Relaxed structures from a DFT study of Ir on Si's site in SiO2 (P3221)

They can include metastable forms, forms that only their symmetry keeps from distorting, and reference structures, such as a clean host or a free molecule. Many lattices were held, and may come from another functional. Learned potentials proposed many of the starting structures, and made any amorphous part.

A supercell with the defect (1 Ir, 96 O and 47 Si atoms, net moment 1 μB), relaxed in HSE06:
144
Lattice="-12.2981 4.2602 0 -2.4596 -12.7805 0 7.3788 4.2602 10.8321" pbc="T T T"
Ir -13.552 -6.406 0.004
Si -8.574 -6.257 0.012
Si -11.013 -2.037 0.004
Si -8.559 2.306 0.004
O -12.004 2.491 0.641
O -7.095 2.563 0.625
O -4.541 -10.348 0.66
O -7.155 -6.005 0.727
O -2.177 -5.988 0.687
O -9.561 -1.77 0.65
O -4.639 -1.758 0.677
O -12.127 -5.616 0.985
O -4.659 -6.764 1.107
O -9.684 -6.719 1.086
O -7.096 -2.516 1.135
O -4.611 1.825 1.133
O -12.012 -2.516 1.172
O -2.175 -2.472 1.159
O -9.541 1.794 1.177
O -2.109 -11.137 1.58
Si -6.084 -6.525 1.81
Si -1.165 -6.537 1.816
Si -8.538 -2.252 1.798
Si -3.629 -2.278 1.822
Si -11.007 2.001 1.811
Si -6.077 2.045 1.769
Si -3.671 -10.807 1.943
Si -11.051 -6.423 1.892
O -6.577 -7.919 2.446
O -1.723 -7.921 2.422
O -11.62 -7.842 2.408
O -4.107 -3.685 2.445
O -11.51 0.61 2.445
O -6.587 0.654 2.399
O -9.044 -3.626 2.465
O -1.802 0.611 2.529
O -8.438 -1.117 2.942
O -6.02 3.146 2.946
O -3.648 -9.625 3.035
O -5.97 -5.433 2.989
O -1.063 -5.439 2.997
O -3.599 -1.196 3.022
O 1.323 -1.133 2.964
O -10.784 -5.468 3.159
Si -7.536 -8.509 3.6
Si -2.628 -8.513 3.616
Si -5.046 -4.28 3.619
Si -0.14 -4.274 3.611
Si -7.489 0.018 3.579
Si -10.046 4.285 3.589
Si -9.9 -4.237 3.684
Si -2.701 -0.044 3.691
O -8.465 -7.348 4.22
O -3.508 -7.331 4.246
O -5.981 -3.12 4.223
O -1.085 -3.128 4.23
O -10.857 -3.106 4.306
O -8.412 1.148 4.257
O -3.633 1.093 4.338
O 1.33 1.12 4.318
O -6.527 -0.615 4.708
O -9.061 3.657 4.696
O -1.681 -9.14 4.758
O -4.145 -4.875 4.821
O 0.795 -4.868 4.784
O -8.912 -4.806 4.826
O -1.725 -0.649 4.818
O -4.155 3.638 4.761
Si -8.503 -6.252 5.406
Si -3.599 -6.257 5.439
Si 1.318 -6.237 5.449
Si -6.055 -1.999 5.38
Si -1.156 -2.032 5.411
Si -8.519 2.308 5.372
Si -3.647 2.272 5.441
Si 1.287 2.273 5.439
O -7.035 -6.112 6.041
O 0.305 -1.775 6.03
O -7.068 2.656 5.987
O -2.163 -5.988 6.112
O -4.61 -1.792 6.064
O -9.55 -1.699 6.126
O -2.18 2.515 6.054
O 2.743 2.525 6.074
O -7.094 -2.487 6.506
O 2.782 -2.446 6.545
O -7.08 6.054 6.545
O -4.59 -6.86 6.564
O 0.294 -6.758 6.58
O -2.139 -2.562 6.572
O -4.645 1.831 6.624
O 0.282 1.813 6.611
Si -6.052 -6.646 7.193
Si -8.512 -2.263 7.226
Si -3.594 -2.305 7.208
Si 1.322 -2.238 7.192
Si -1.185 2.035 7.232
Si 3.77 2.019 7.209
Si -6.136 2.08 7.17
Si -1.144 -6.503 7.252
O -6.773 0.689 7.645
O -9.04 -3.656 7.838
O -4.084 -3.717 7.822
O 3.267 0.63 7.845
O -4.154 4.778 7.847
O -1.676 -7.879 7.892
O 0.818 -3.612 7.864
O -1.703 0.647 7.854
O 1.37 -1.107 8.339
O -5.965 -5.536 8.353
O 3.898 -5.463 8.438
O -1.024 -5.395 8.418
O -3.503 -1.193 8.371
O -6.086 3.109 8.413
O 3.848 3.121 8.385
O -1.124 3.162 8.388
Si -5.083 -4.332 8.923
Si -7.436 -0.01 8.934
Si 2.336 -8.521 9.014
Si -0.084 -4.246 9.042
Si -2.611 -0.014 9.012
Si 2.336 -0.003 8.999
Si -5.099 4.221 9.035
Si -0.165 4.281 9.039
O -6.162 -3.154 9.282
O 1.416 -7.377 9.675
O 3.943 -3.221 9.744
O -1.038 -3.143 9.719
O -3.547 1.112 9.674
O 1.423 1.134 9.678
O -6.001 5.394 9.67
O -1.085 5.44 9.683
O -6.182 -0.539 9.815
O 3.277 -0.685 10.115
O -1.642 -0.619 10.148
O 0.902 -4.859 10.168
O -4.23 -4.843 10.198
O -4.167 3.6 10.19
O 0.768 3.629 10.183
O 5.736 3.641 10.171
Si 1.366 -6.252 10.828
Si 3.785 -2.037 10.822
Si 1.302 2.253 10.829
Si 6.219 2.253 10.828
